Relaxed point defects in GeAs2SIn4 (I-4)

Each is one defect in a periodic cell, named by the atoms that it adds and removes. Nearby atoms may have rearranged, and its site needn't be the most stable one. Unless it was free, the lattice is the bulk crystal's, which may come from another functional.

One S vacancy (As12Ge6In24S5, charge +2), relaxed in r2SCAN+rVV10:
47
Lattice="3.047 -9.1409 -5.9882 3.047 9.1409 -5.9882 9.1409 -3.047 5.9882" pbc="T T T"
As 6.073 -3.009 -8.978
As 6.063 3.049 -8.989
In 4.524 -4.525 -7.455
In 7.679 -1.534 -7.51
In 4.586 1.524 -7.45
As 6.04 -6.066 -5.965
Ge 9.076 -3.066 -5.993
As 6.078 -0.079 -6.012
As 12.171 -0.008 -5.984
In 7.879 1.28 -4.761
In 4.302 4.787 -4.8
In 4.501 -7.634 -4.524
In 7.647 -4.603 -4.501
In 13.729 -4.502 -4.511
In 4.549 -1.598 -4.512
In 10.681 -1.608 -4.546
S 6.099 -9.101 -2.998
S 6.093 -3.082 -2.994
S 12.191 -3.053 -2.975
As 9.182 -0.089 -2.981
As 2.999 -0.037 -3.033
S 12.172 3.026 -2.996
As 9.144 -6.075 -2.94
In 10.741 -10.593 -1.454
In 4.549 -4.601 -1.485
In 7.58 -1.568 -1.476
In 1.457 -1.506 -1.473
In 10.713 1.476 -1.486
In 7.589 -7.588 -1.421
In 10.702 -4.565 -1.42
In 4.324 1.262 -1.221
In 7.894 4.85 -1.223
Ge 12.172 -6.102 0.007
Ge 6.083 -6.019 0.007
As 9.13 -3.051 0.015
As 3.079 -3 -0.026
Ge 12.162 -0.099 -0.012
Ge 6.167 0.002 -0.014
As 9.205 3.009 0.022
In 10.663 -7.603 1.445
In 7.617 -4.59 1.491
In 4.596 -1.452 1.472
In 10.619 -1.491 1.494
In 7.562 1.572 1.473
As 6.172 -2.955 2.976
S 9.142 0.065 2.973
Ge 9.123 -3.034 5.968

One S vacancy (As12Ge6In24S5, charge -2), relaxed in r2SCAN+rVV10:
47
Lattice="3.047 -9.1409 -5.9882 3.047 9.1409 -5.9882 9.1409 -3.047 5.9882" pbc="T T T"
S 9.139 0.002 -8.979
As 6.088 3.05 -8.956
As 6.091 -3.003 -8.88
In 4.512 -4.516 -7.373
In 7.677 -1.527 -7.302
In 4.631 1.509 -7.329
Ge 9.276 -3.287 -6.216
As 6.067 -6.144 -6.025
Ge 9.15 3.023 -5.984
Ge 3.091 3.042 -5.931
As 5.989 5.899 -5.754
As 6.275 0.156 -5.732
In 10.653 -1.679 -4.655
In 7.636 -4.568 -4.613
In 4.534 -7.64 -4.522
In 13.73 -4.575 -4.516
In 4.559 -1.459 -4.531
In 7.696 1.965 -4.08
In 4.502 4.195 -4.06
As 9.183 -0.039 -3.066
As 9.125 -6.111 -3.016
S 6.089 -3.065 -3.023
S 12.125 3.047 -2.959
S 12.215 -3.047 -2.946
As 3.012 -0.064 -2.893
In 7.601 4.22 -1.967
In 4.615 1.941 -1.947
In 10.734 -10.67 -1.509
In 10.648 -4.586 -1.47
In 7.545 -1.423 -1.496
In 7.601 -7.623 -1.446
In 4.573 -4.574 -1.391
In 10.66 1.427 -1.401
In 1.5 -1.636 -1.335
Ge 5.924 0.213 -0.27
As 9.107 -2.999 -0.055
As 9.177 -9.161 0.004
Ge 12.149 -6.041 0.049
As 9.131 3.074 -0.033
Ge 12.179 6.075 -0.002
In 4.569 -1.43 1.286
In 7.571 -4.522 1.413
In 7.549 1.485 1.354
In 10.659 -7.574 1.512
In 10.719 -1.577 1.457
As 6.093 -2.925 2.92
S 9.151 0.031 2.944

One S vacancy (As12Ge6In24S5, charge -4), relaxed in r2SCAN+rVV10:
47
Lattice="3.047 -9.1409 -5.9882 3.047 9.1409 -5.9882 9.1409 -3.047 5.9882" pbc="T T T"
Ge 6.107 -0.045 -11.927
As 6.259 -3.264 -9.028
S 9.152 -0.026 -8.964
As 6.032 3.078 -8.881
In 4.589 -4.515 -7.39
In 7.645 -1.659 -7.38
In 4.49 1.462 -7.372
Ge 9.319 -3.24 -6.146
Ge 3.045 -2.983 -5.961
As 12.22 -0.034 -5.962
Ge 9.168 2.978 -6.003
As 6.024 -6.129 -5.882
As 6.226 0.076 -5.944
As 6.007 5.948 -5.84
In 7.632 -4.498 -4.592
In 10.547 -1.573 -4.573
In 13.827 -4.682 -4.463
In 4.547 -1.396 -4.539
In 4.481 -7.626 -4.424
In 7.314 2.127 -4.333
In 4.854 3.893 -4.259
As 9.01 0.186 -3.167
As 9.153 -6.104 -3.044
S 12.189 -3.095 -3.006
S 6.097 -2.975 -3.021
As 9.089 6.07 -2.976
As 3.106 0.086 -2.866
In 7.429 4.07 -1.82
In 4.752 2.103 -1.74
In 10.688 -10.76 -1.458
In 7.645 -7.621 -1.473
In 10.641 -4.586 -1.467
In 7.578 -1.318 -1.5
In 10.594 1.482 -1.465
In 4.639 -4.538 -1.395
In 1.568 -1.542 -1.399
Ge 5.913 0.174 -0.165
As 9.111 -2.963 -0.054
Ge 12.181 0.056 -0.009
As 9.146 3.07 0.052
In 7.55 -4.522 1.392
In 4.609 -1.507 1.365
In 7.598 1.431 1.396
In 10.688 -7.57 1.496
In 10.741 -1.524 1.462
S 9.105 -6.048 3
S 9.149 -0.013 3.03

One S vacancy (As12Ge6In24S5, charge -1, atomic moments summing to 0.6 μB), relaxed in r2SCAN+rVV10:
47
Lattice="3.047 -9.1409 -5.9882 3.047 9.1409 -5.9882 9.1409 -3.047 5.9882" pbc="T T T"
As 6.102 3.043 -8.976
As 6.1 -3.012 -8.914
In 4.506 -4.499 -7.401
In 4.631 1.505 -7.362
In 7.682 -1.526 -7.345
Ge 9.241 -3.238 -6.157
As 6.079 -6.101 -6.043
Ge 9.137 3.032 -5.972
Ge 3.093 3.011 -5.922
As 6.246 0.107 -5.786
As 6.012 5.938 -5.824
In 4.555 -7.633 -4.552
In 7.623 -4.55 -4.577
In 10.663 -1.653 -4.631
In 13.717 -4.569 -4.545
In 4.551 -1.471 -4.531
In 7.644 1.857 -4.172
In 4.563 4.286 -4.168
S 6.091 -9.129 -3.001
As 9.106 -6.105 -2.998
S 6.087 -3.05 -3.009
S 12.211 -3.055 -2.954
As 9.189 -0.028 -3.034
S 12.148 3.044 -2.97
As 3.049 -0.02 -2.903
In 7.509 4.243 -1.882
In 4.686 1.883 -1.837
In 10.7 -10.691 -1.501
In 10.638 -4.576 -1.465
In 7.563 -1.428 -1.475
In 7.59 -7.633 -1.431
In 4.584 -4.578 -1.418
In 1.506 -1.596 -1.366
In 10.699 1.446 -1.407
Ge 5.965 0.17 -0.194
As 9.173 -9.159 0.005
Ge 12.147 -6.035 0.033
As 9.106 -3.003 -0.027
As 9.12 3.045 -0.046
Ge 12.18 6.082 -0.008
In 4.566 -1.453 1.32
In 7.573 -4.538 1.428
In 7.557 1.488 1.4
In 10.675 -7.579 1.494
In 10.701 -1.566 1.479
As 6.053 -2.983 2.94
S 9.134 0.023 2.965

One S vacancy (As12Ge6In24S5, charge -3, atomic moments summing to 0.6 μB), relaxed in r2SCAN+rVV10:
47
Lattice="3.047 -9.1409 -5.9882 3.047 9.1409 -5.9882 9.1409 -3.047 5.9882" pbc="T T T"
As 6.078 -3.006 -8.932
As 6.096 3.048 -8.943
In 4.548 -4.519 -7.386
In 7.668 -1.559 -7.339
In 4.607 1.504 -7.331
Ge 9.294 -3.235 -6.166
As 6.121 -6.166 -6.068
Ge 3.053 9.125 -5.985
Ge 9.056 2.917 -5.873
Ge 3.156 3.09 -5.875
As 6.258 0.104 -5.804
As 6 5.918 -5.771
In 7.624 -4.536 -4.624
In 10.652 -1.635 -4.609
In 4.551 -7.616 -4.534
In 13.704 -4.581 -4.549
In 4.555 -1.473 -4.55
In 7.464 1.865 -3.973
In 4.622 4.213 -3.973
S 6.104 -9.137 -3.005
As 9.106 -6.101 -3.014
S 6.079 -3.056 -3
As 9.214 -0.021 -3.042
S 12.137 3.037 -2.962
S 12.22 -3.05 -2.938
As 3.011 -0.065 -2.915
In 4.717 1.88 -2.017
In 7.468 4.316 -2.023
In 10.753 -10.669 -1.522
In 10.646 -4.593 -1.469
In 7.577 -1.409 -1.493
In 7.575 -7.602 -1.421
In 1.509 -1.631 -1.354
In 10.678 1.436 -1.367
In 4.603 -4.599 -1.35
Ge 5.94 0.205 -0.256
As 9.085 3.121 -0.109
As 9.185 -9.163 -0.012
Ge 12.151 -6.065 0.037
As 9.102 -3.017 -0.039
In 4.583 -1.429 1.293
In 7.558 1.521 1.34
In 7.532 -4.559 1.4
In 10.73 -1.557 1.438
In 10.668 -7.591 1.509
As 6.11 -2.917 2.92
S 9.163 0.053 2.928

One interstitial In atom (As12Ge6In25S6, charge +1), relaxed in r2SCAN+rVV10:
49
Lattice="3.047 -9.1409 -5.9882 3.047 9.1409 -5.9882 9.1409 -3.047 5.9882" pbc="T T T"
As 6.097 -2.993 -9.005
As 6.02 3.007 -8.983
In 4.588 -4.575 -7.535
In 7.652 -1.506 -7.466
In 4.468 1.522 -7.438
As 6.054 -6.187 -6.056
Ge 9.106 -3.042 -5.993
As 6.105 0.033 -5.992
As 12.188 -0.016 -5.995
Ge 9.108 3.053 -5.913
As 6.114 6.051 -5.941
In 4.542 -1.616 -4.677
In 7.522 -4.562 -4.644
In 13.703 -4.57 -4.584
In 4.513 -7.668 -4.511
In 10.611 -1.535 -4.534
In 7.619 1.557 -4.452
In 4.485 4.566 -4.529
In 10.355 -7.332 -4.275
S 5.851 -3.267 -3.151
S 6.125 -9.139 -3.027
S 12.164 -3.052 -3.033
S 6.07 3.091 -2.977
As 9.179 6.078 -2.959
As 9.158 0.016 -2.926
As 8.851 -5.862 -2.793
As 3.399 -0.209 -2.778
In 7.386 -1.753 -1.737
In 10.939 1.766 -1.726
In 10.723 -10.642 -1.49
In 7.502 -7.644 -1.359
In 4.501 -4.704 -1.424
In 10.666 -4.503 -1.447
In 1.582 -1.483 -1.371
In 4.785 1.532 -1.356
In 7.607 4.601 -1.425
Ge 12.176 -6.127 -0.159
As 9.202 -2.899 0.028
In 9.166 0.003 0.032
Ge 12.065 -0.004 0.011
As 9.109 2.952 -0.001
Ge 6.281 -0.032 0.07
In 10.753 -7.606 1.372
In 7.613 -4.491 1.381
In 4.655 -1.54 1.474
In 11.026 -1.788 1.732
S 9.383 -5.861 2.798
S 9.16 0.002 2.92
Ge 9.122 -3.044 5.962

One interstitial In atom (As12Ge6In25S6, charge +3), loosely relaxed in r2SCAN+rVV10:
49
Lattice="3.047 -9.1409 -5.9882 3.047 9.1409 -5.9882 9.1409 -3.047 5.9882" pbc="T T T"
S 9.104 -0.061 -8.955
As 6.049 3.032 -9.03
As 6.093 -3.171 -8.888
In 4.507 -4.619 -7.371
In 7.578 -1.575 -7.392
In 4.523 1.566 -7.439
As 6.082 5.883 -6.073
Ge 9.108 -3.081 -5.981
Ge 3.07 -3.025 -5.988
As 6.073 0.022 -6.012
Ge 9.129 3.054 -5.95
As 6.068 -6.116 -5.904
Ge 3.248 8.783 -5.774
In 10.638 -1.566 -4.59
In 4.517 -7.671 -4.503
In 7.56 -4.508 -4.489
In 4.588 -1.534 -4.542
In 7.614 1.51 -4.54
In 4.498 4.485 -4.507
In 13.721 -4.658 -4.342
In 9.696 -9.082 -3.185
As 9.144 -6.106 -3.023
S 6.109 -2.988 -2.956
S 12.197 -3.03 -3.027
As 3.119 -0.03 -2.963
As 9.16 0.001 -3.04
S 6.118 3.034 -2.995
In 4.661 -4.673 -1.572
In 7.571 4.78 -1.622
In 10.761 -4.586 -1.491
In 1.587 -1.633 -1.53
In 10.727 1.472 -1.528
In 7.509 -7.66 -1.407
In 7.708 -1.499 -1.427
In 4.541 1.595 -1.44
In 10.917 -11.056 -1.19
As 9.32 3.31 -0.29
As 9.252 -9.244 -0.112
As 9.21 -3.085 -0.021
Ge 6.081 -0.036 0.024
Ge 12.138 -0.017 0.005
In 7.335 2.171 0.767
In 4.327 -1.557 1.328
In 10.689 -7.579 1.39
In 7.641 -4.568 1.412
In 10.719 -1.555 1.482
S 9.147 -6.107 2.928
As 6.147 -2.881 2.871
S 9.205 -0.23 3.169

One interstitial In atom (As12Ge6In25S6, charge -1), relaxed in r2SCAN+rVV10:
49
Lattice="3.047 -9.1409 -5.9882 3.047 9.1409 -5.9882 9.1409 -3.047 5.9882" pbc="T T T"
As 6.296 -2.818 -8.736
In 7.895 -1.322 -7.365
In 4.654 1.662 -7.374
In 4.733 -4.518 -7.259
As 6.14 0.03 -5.953
Ge 9.124 3.031 -6.004
As 6.052 6.059 -6.021
As 6.246 -6.081 -5.851
Ge 3.145 -3.026 -5.911
Ge 9.223 -3.003 -5.948
Ge 2.997 3.061 -5.891
In 4.589 -7.633 -4.578
In 7.723 -4.465 -4.456
In 4.58 -1.472 -4.489
In 10.716 -1.502 -4.486
In 7.636 1.58 -4.484
In 13.835 -4.517 -4.404
In 4.492 4.673 -4.43
S 6.229 -9.043 -3.06
As 3.088 -6.066 -3.062
As 2.911 0.007 -3.059
As 9.228 -6.12 -3.037
S 6.064 -3.056 -3.013
As 9.152 0.021 -2.978
S 12.149 3.042 -3.016
S 6.045 3.094 -3.016
As 9.035 6.05 -3.034
S 12.285 -2.957 -2.932
In 10.898 -4.713 -1.588
In 4.42 1.605 -1.642
In 10.603 -10.767 -1.483
In 7.667 -7.535 -1.456
In 4.589 -4.605 -1.476
In 1.462 -1.532 -1.471
In 7.616 -1.537 -1.512
In 10.665 1.522 -1.418
In 7.59 4.567 -1.446
Ge 5.87 -0.065 -0.357
As 9.086 -3.315 -0.298
As 9.181 -9.122 -0.012
As 9.129 3.04 0.121
In 10.57 -1.824 1.17
In 7.243 1.441 1.174
In 10.696 -7.548 1.438
In 7.554 -4.586 1.438
In 4.599 -1.5 1.371
In 10.311 1.134 2.068
S 8.411 -0.697 2.308
Ge 9.134 -3.045 5.968

One interstitial In atom (As12Ge6In25S6, charge -3), loosely relaxed in r2SCAN+rVV10:
49
Lattice="3.047 -9.1409 -5.9882 3.047 9.1409 -5.9882 9.1409 -3.047 5.9882" pbc="T T T"
As 6.203 -3.099 -8.872
As 6.088 3.002 -8.925
In 4.426 -4.45 -7.462
In 7.691 -1.488 -7.448
In 4.474 1.618 -7.286
As 5.962 -6.136 -6.083
Ge 9.127 -3.046 -5.983
As 6.099 -0.022 -5.988
As 6.178 5.859 -5.976
As 12.305 -0.335 -5.866
Ge 3.187 8.841 -5.904
In 7.467 -4.505 -4.647
In 4.4 4.406 -4.599
In 4.467 -7.674 -4.547
In 4.569 -1.603 -4.524
In 7.713 1.458 -4.529
In 13.79 -4.686 -4.405
In 10.615 -1.611 -4.397
S 6.051 -9.19 -3.091
In 9.996 -9.058 -3.133
As 9.045 -5.859 -3.05
As 3.044 -0.082 -3.079
S 6.048 2.941 -3.06
S 6.079 -3.081 -2.963
S 12.315 -3.067 -2.969
S 12.224 2.948 -2.981
As 9.125 -0.051 -2.876
In 7.413 4.736 -1.756
In 7.844 -7.901 -1.557
In 10.67 -4.476 -1.497
In 1.684 -1.679 -1.478
In 4.505 1.402 -1.506
In 4.742 -4.787 -1.443
In 7.576 -1.549 -1.358
In 10.763 1.382 -1.296
As 9.345 3.459 -0.462
Ge 6.299 -6.368 -0.098
Ge 12.064 -6.066 0.036
Ge 6.181 0.156 0.036
As 9.197 -2.985 0.097
Ge 11.856 -0.359 0.341
In 7.524 2.36 0.966
In 7.654 -4.708 1.349
In 4.555 -1.481 1.312
In 10.646 -7.7 1.464
In 10.014 -1.52 2.269
S 9.403 1.119 2.267
As 6.059 -3.113 2.788
In 7.918 -1.947 4.434

One interstitial In atom (As12Ge6In25S6, charge +2, atomic moments summing to 0.6 μB), relaxed in r2SCAN+rVV10:
49
Lattice="3.047 -9.1409 -5.9882 3.047 9.1409 -5.9882 9.1409 -3.047 5.9882" pbc="T T T"
As 6.089 -2.997 -8.971
As 6.034 3.005 -8.98
In 4.578 -4.575 -7.501
In 7.645 -1.495 -7.452
In 4.476 1.519 -7.447
As 6.06 -6.175 -6.038
Ge 9.104 -3.018 -5.978
As 6.105 0.049 -5.987
As 12.182 -0.025 -5.975
Ge 9.134 3.037 -5.951
As 6.11 6.061 -5.961
In 4.562 -1.597 -4.672
In 7.555 -4.571 -4.641
In 13.734 -4.552 -4.555
In 4.523 -7.669 -4.508
In 10.629 -1.55 -4.511
In 7.625 1.571 -4.465
In 4.49 4.597 -4.505
In 10.443 -7.393 -4.346
S 5.914 -3.232 -3.121
S 6.12 -9.149 -3.023
S 12.173 -3.059 -3.015
S 6.081 3.106 -2.991
As 9.176 6.087 -2.959
As 8.924 -5.95 -2.854
As 9.158 0.022 -2.922
As 3.333 -0.159 -2.832
In 7.383 -1.738 -1.701
In 10.914 1.774 -1.675
In 10.704 -10.654 -1.462
In 10.69 -4.545 -1.461
In 7.527 -7.672 -1.386
In 4.511 -4.699 -1.422
In 1.559 -1.482 -1.383
In 4.752 1.564 -1.396
In 7.585 4.633 -1.433
Ge 12.179 -6.131 -0.108
As 9.169 -2.957 -0.005
Ge 6.217 -0.054 0.022
In 9.167 -0.013 -0.004
Ge 12.092 0.032 -0.006
As 9.135 3.015 -0.02
In 10.741 -7.622 1.392
In 7.583 -4.515 1.4
In 4.633 -1.548 1.491
In 10.95 -1.741 1.684
S 9.324 -5.915 2.837
S 9.149 -0.006 2.948
Ge 9.129 -3.037 5.967

One interstitial In atom (As12Ge6In25S6, charge -2, atomic moments summing to 0.6 μB), loosely relaxed in r2SCAN+rVV10:
49
Lattice="3.047 -9.1409 -5.9882 3.047 9.1409 -5.9882 9.1409 -3.047 5.9882" pbc="T T T"
As 6.241 -3.071 -8.886
As 6.077 2.977 -8.919
In 4.486 -4.411 -7.456
In 7.727 -1.469 -7.449
In 4.453 1.602 -7.284
As 5.967 -6.119 -6.061
Ge 9.3 2.793 -6.076
Ge 9.134 -3.043 -5.967
As 6.099 -0.02 -5.998
As 6.176 5.86 -5.974
As 12.349 -0.318 -5.95
Ge 3.185 8.837 -5.874
In 7.456 -4.477 -4.627
In 4.403 4.4 -4.605
In 4.483 -7.675 -4.54
In 4.535 -1.549 -4.537
In 7.691 1.456 -4.526
In 13.772 -4.685 -4.389
In 10.67 -1.608 -4.439
S 6.123 -9.16 -3.083
In 10.018 -9.063 -3.147
As 9.042 -5.873 -3.056
S 6.04 2.938 -3.056
S 12.264 -3.102 -2.951
S 6.041 -3.039 -2.958
As 3.003 -0.058 -3.037
S 12.223 2.933 -2.988
As 9.156 -0.056 -2.929
In 7.398 4.718 -1.734
In 7.832 -7.835 -1.525
In 4.721 -4.77 -1.457
In 10.66 -4.521 -1.451
In 1.659 -1.694 -1.459
In 4.497 1.429 -1.489
In 7.592 -1.529 -1.402
In 10.747 1.38 -1.308
As 9.346 3.457 -0.454
Ge 6.196 0.161 0.005
Ge 12.088 -6.082 0.05
As 9.152 -3.009 0.08
Ge 11.846 -0.349 0.332
In 7.538 2.333 0.965
In 4.585 -1.491 1.294
In 7.628 -4.723 1.363
In 10.668 -7.716 1.468
In 9.977 -1.561 2.233
S 9.438 1.087 2.306
As 6.045 -3.132 2.803
In 7.92 -2.013 4.415

One interstitial Ge atom (As12Ge7In24S6, charge +2), relaxed in r2SCAN+rVV10:
49
Lattice="3.047 -9.1409 -5.9882 3.047 9.1409 -5.9882 9.1409 -3.047 5.9882" pbc="T T T"
As 6.093 -3.021 -9.064
In 4.519 -4.567 -7.48
In 7.675 -1.502 -7.526
In 4.575 1.675 -7.408
As 6.106 0.019 -6.082
As 6.07 -6.09 -6.015
Ge 9.062 -3.063 -6.014
Ge 3.063 9.055 -5.981
As 5.989 6.073 -5.944
Ge 3.19 6.177 -5.783
In 4.609 -1.548 -4.62
In 10.568 -1.503 -4.613
In 7.681 1.513 -4.613
In 4.553 -7.648 -4.541
In 7.588 -4.551 -4.518
In 13.507 -4.289 -4.333
In 4.754 4.272 -4.284
As 3.215 0.177 -3.167
S 6.119 -9.088 -3.004
As 3.051 -6.074 -3.04
As 9.15 -6.054 -3.016
S 6.049 -3.033 -2.994
As 9.047 -0.068 -3.04
As 9.114 6.066 -2.973
S 12.05 -2.855 -2.875
S 6.274 2.916 -2.849
In 1.722 -1.273 -1.654
In 10.571 1.463 -1.605
In 7.632 -7.556 -1.463
In 4.563 -4.596 -1.468
In 10.652 -10.736 -1.444
In 10.637 -4.569 -1.425
In 7.542 -1.548 -1.428
In 4.628 1.485 -1.361
In 7.657 4.609 -1.342
As 9.15 -9.136 -0.006
Ge 6.119 -6.051 -0.01
Ge 12.195 -6.068 -0.048
As 9.131 -3.031 0.035
Ge 12.172 0.148 0.014
Ge 6.09 -0.052 0.06
As 9.214 3.055 0.097
In 10.696 -7.569 1.426
In 10.635 -1.403 1.417
In 7.604 -4.58 1.497
In 4.551 -1.521 1.505
In 7.588 1.492 1.485
S 9.204 -6.051 3.028
S 9.108 -0.034 3.029

One interstitial Ge atom (As12Ge7In24S6, charge -2), loosely relaxed in r2SCAN+rVV10:
49
Lattice="3.047 -9.1409 -5.9882 3.047 9.1409 -5.9882 9.1409 -3.047 5.9882" pbc="T T T"
As 6.097 -3.119 -9.1
S 9.205 -0.043 -8.912
As 6.067 3.015 -8.897
In 7.775 -1.802 -7.585
In 4.524 1.404 -7.453
In 4.647 -4.496 -7.388
As 6.066 -0.315 -6.251
As 5.973 6.103 -6.032
Ge 3.119 -9.119 -5.934
As 6.08 -6.106 -5.871
Ge 3.035 -3.086 -5.941
Ge 9.187 -3.089 -5.867
As 12.189 0.024 -5.916
Ge 9.044 2.963 -5.897
In 4.225 4.451 -4.865
In 7.345 1.361 -4.724
In 13.761 -4.532 -4.514
In 4.516 -1.541 -4.509
In 10.588 -1.484 -4.472
In 4.573 -7.653 -4.403
In 7.637 -4.562 -4.443
Ge 5.571 2.738 -3.464
S 7.044 4.471 -3.347
As 8.915 -0.01 -3.115
As 9.18 -6.142 -2.976
S 6.063 -3.063 -2.952
S 12.118 -3.115 -3.033
As 3.088 0.079 -2.975
S 12.149 3.066 -2.994
In 10.497 1.492 -1.699
In 1.521 -1.436 -1.52
In 7.605 -7.544 -1.382
In 4.56 -4.596 -1.362
In 10.668 -4.625 -1.408
In 7.561 -1.498 -1.392
In 10.934 -10.447 -1.323
In 4.685 1.585 -1.339
In 7.973 4.79 -1.137
Ge 11.934 -0.111 -0.36
As 9.079 -3.113 0.033
Ge 5.962 -0.141 0.116
As 9.245 2.924 0.099
In 10.701 -1.526 1.403
In 7.566 1.401 1.448
In 10.681 -7.607 1.546
In 7.458 -4.59 1.534
In 4.57 -1.755 1.636
S 9.287 0.09 3.002
As 6.423 -2.844 3.224

One interstitial Ge atom (As12Ge7In24S6, charge -4), relaxed in r2SCAN+rVV10:
49
Lattice="3.047 -9.1409 -5.9882 3.047 9.1409 -5.9882 9.1409 -3.047 5.9882" pbc="T T T"
As 6.118 -3.078 -9.045
In 7.712 -1.577 -7.518
In 4.381 1.73 -7.509
In 4.56 -4.361 -7.329
As 6.227 0.15 -6.231
As 6.094 -6.062 -6.04
Ge 9.2 -3.094 -6.049
As 5.9 5.935 -5.874
As 11.988 0.185 -5.769
Ge 3.186 1.901 -5.128
In 4.673 -1.314 -4.692
In 7.752 1.667 -4.667
In 4.483 -7.561 -4.581
In 7.669 -4.558 -4.551
In 13.766 -4.569 -4.614
In 4.329 4.235 -4.558
In 10.368 -1.434 -4.447
As 9.245 -6.255 -3.32
S 5.893 -3.122 -3.216
S 12.136 -2.975 -3.185
As 3.213 0.146 -3.091
S 6.064 -9.007 -2.99
As 3.031 -5.99 -3.045
S 6.182 3.052 -2.966
As 8.891 0.108 -2.941
As 9.029 6.187 -2.92
S 11.686 -8.641 -2.406
In 10.671 -4.636 -1.791
In 7.227 -1.528 -1.718
In 11.27 1.006 -1.709
In 7.664 -7.357 -1.499
In 1.698 -1.443 -1.5
In 4.532 -4.566 -1.405
In 4.693 1.555 -1.449
In 7.755 4.46 -1.364
In 10.399 -10.588 -1.186
As 9.14 -2.901 -0.545
As 9.463 2.855 -0.174
Ge 12.171 -5.825 -0.037
Ge 5.972 -0.095 0.048
Ge 6.266 -5.791 0.06
Ge 10.018 -0.71 0.186
In 8.056 1.037 1.127
In 10.721 -7.389 1.433
In 7.836 -4.147 1.482
In 4.394 -1.544 1.508
In 9.649 -1.938 2.572
S 9.303 -5.795 2.867
Ge 9.147 -3.013 5.885

One interstitial Ge atom (As12Ge7In24S6, charge +1, atomic moments summing to 0.6 μB), loosely relaxed in r2SCAN+rVV10:
49
Lattice="3.047 -9.1409 -5.9882 3.047 9.1409 -5.9882 9.1409 -3.047 5.9882" pbc="T T T"
As 6.069 -3.027 -9.057
In 4.518 -4.563 -7.48
In 7.67 -1.506 -7.536
In 4.574 1.776 -7.389
Ge 9.112 -3.077 -6.07
As 6.086 0.034 -6.111
As 6.089 -6.081 -6.029
Ge 3.073 3.271 -5.868
As 5.978 6.026 -5.923
Ge 3.021 6.028 -5.742
In 10.576 -1.488 -4.655
In 7.702 1.508 -4.658
In 4.528 -7.632 -4.581
In 7.61 -4.522 -4.554
In 4.583 -1.513 -4.618
In 13.521 -4.225 -4.179
In 4.838 4.319 -4.102
As 3.051 -6.029 -3.068
As 9.163 -6.038 -3.052
As 9.017 -0.106 -3.084
As 3.148 0.107 -3.095
S 6.103 -9.094 -3.035
S 6.056 -3.019 -3.028
As 9.143 6.059 -2.982
S 11.985 -2.717 -2.834
S 6.393 2.793 -2.8
In 1.624 -1.377 -1.58
In 10.558 1.38 -1.642
In 7.622 -7.546 -1.521
In 4.553 -4.558 -1.477
In 10.637 -4.532 -1.459
In 10.668 -10.73 -1.436
In 7.528 -1.545 -1.428
In 4.625 1.447 -1.362
In 7.735 4.557 -1.352
Ge 6.119 -6.042 -0.063
Ge 12.194 -6.037 -0.083
As 9.142 -9.109 -0.049
As 9.14 -3.015 0.031
Ge 12.15 5.997 0.041
Ge 6.092 -0.057 0.094
As 9.315 3.062 0.15
In 10.685 -7.538 1.382
In 10.672 -1.409 1.431
In 7.608 -4.589 1.461
In 4.541 -1.566 1.489
In 7.631 1.506 1.469
S 9.166 -6.084 2.972
S 9.121 -0.029 3.026

One interstitial Ge atom (As12Ge7In24S6, charge -1, atomic moments summing to 0.6 μB), loosely relaxed in r2SCAN+rVV10:
49
Lattice="3.047 -9.1409 -5.9882 3.047 9.1409 -5.9882 9.1409 -3.047 5.9882" pbc="T T T"
Ge 6.117 -0.011 -11.933
As 6.087 -3.13 -9.064
S 9.187 -0.031 -8.941
As 6.053 3.018 -8.906
In 7.761 -1.77 -7.586
In 4.575 -4.502 -7.396
In 4.566 1.41 -7.421
As 6.102 -0.304 -6.209
As 12.19 0.003 -5.941
Ge 9.081 2.975 -5.946
As 6.005 -6.079 -5.847
Ge 9.153 -3.048 -5.849
In 4.427 4.589 -4.772
In 7.541 1.28 -4.732
In 7.629 -4.57 -4.458
In 13.734 -4.567 -4.511
In 4.529 -1.554 -4.51
In 10.648 -1.519 -4.456
In 4.516 -7.678 -4.416
Ge 5.654 2.471 -3.427
S 6.792 4.441 -3.388
As 9.178 -6.119 -2.981
S 6.077 -3.057 -2.961
S 12.163 -3.108 -2.992
As 3.045 0.033 -2.984
As 9.081 -0.017 -3.022
S 12.148 3.055 -3.006
In 10.643 1.493 -1.554
In 1.47 -1.445 -1.542
In 10.858 -10.528 -1.362
In 7.624 -7.562 -1.412
In 4.577 -4.605 -1.404
In 10.65 -4.592 -1.402
In 7.564 -1.481 -1.428
In 4.504 1.566 -1.31
In 7.856 4.801 -1.178
As 3.001 -2.969 -0.116
Ge 12.104 -0.093 -0.148
Ge 12.151 -6.103 0.044
As 9.071 -3.069 0.036
Ge 5.999 -0.058 0.041
As 9.199 2.962 0.052
In 10.676 -1.52 1.45
In 7.565 1.442 1.445
In 10.678 -7.617 1.515
In 7.477 -4.594 1.51
In 4.599 -1.622 1.544
S 9.226 0.066 3.003
As 6.304 -2.887 3.147
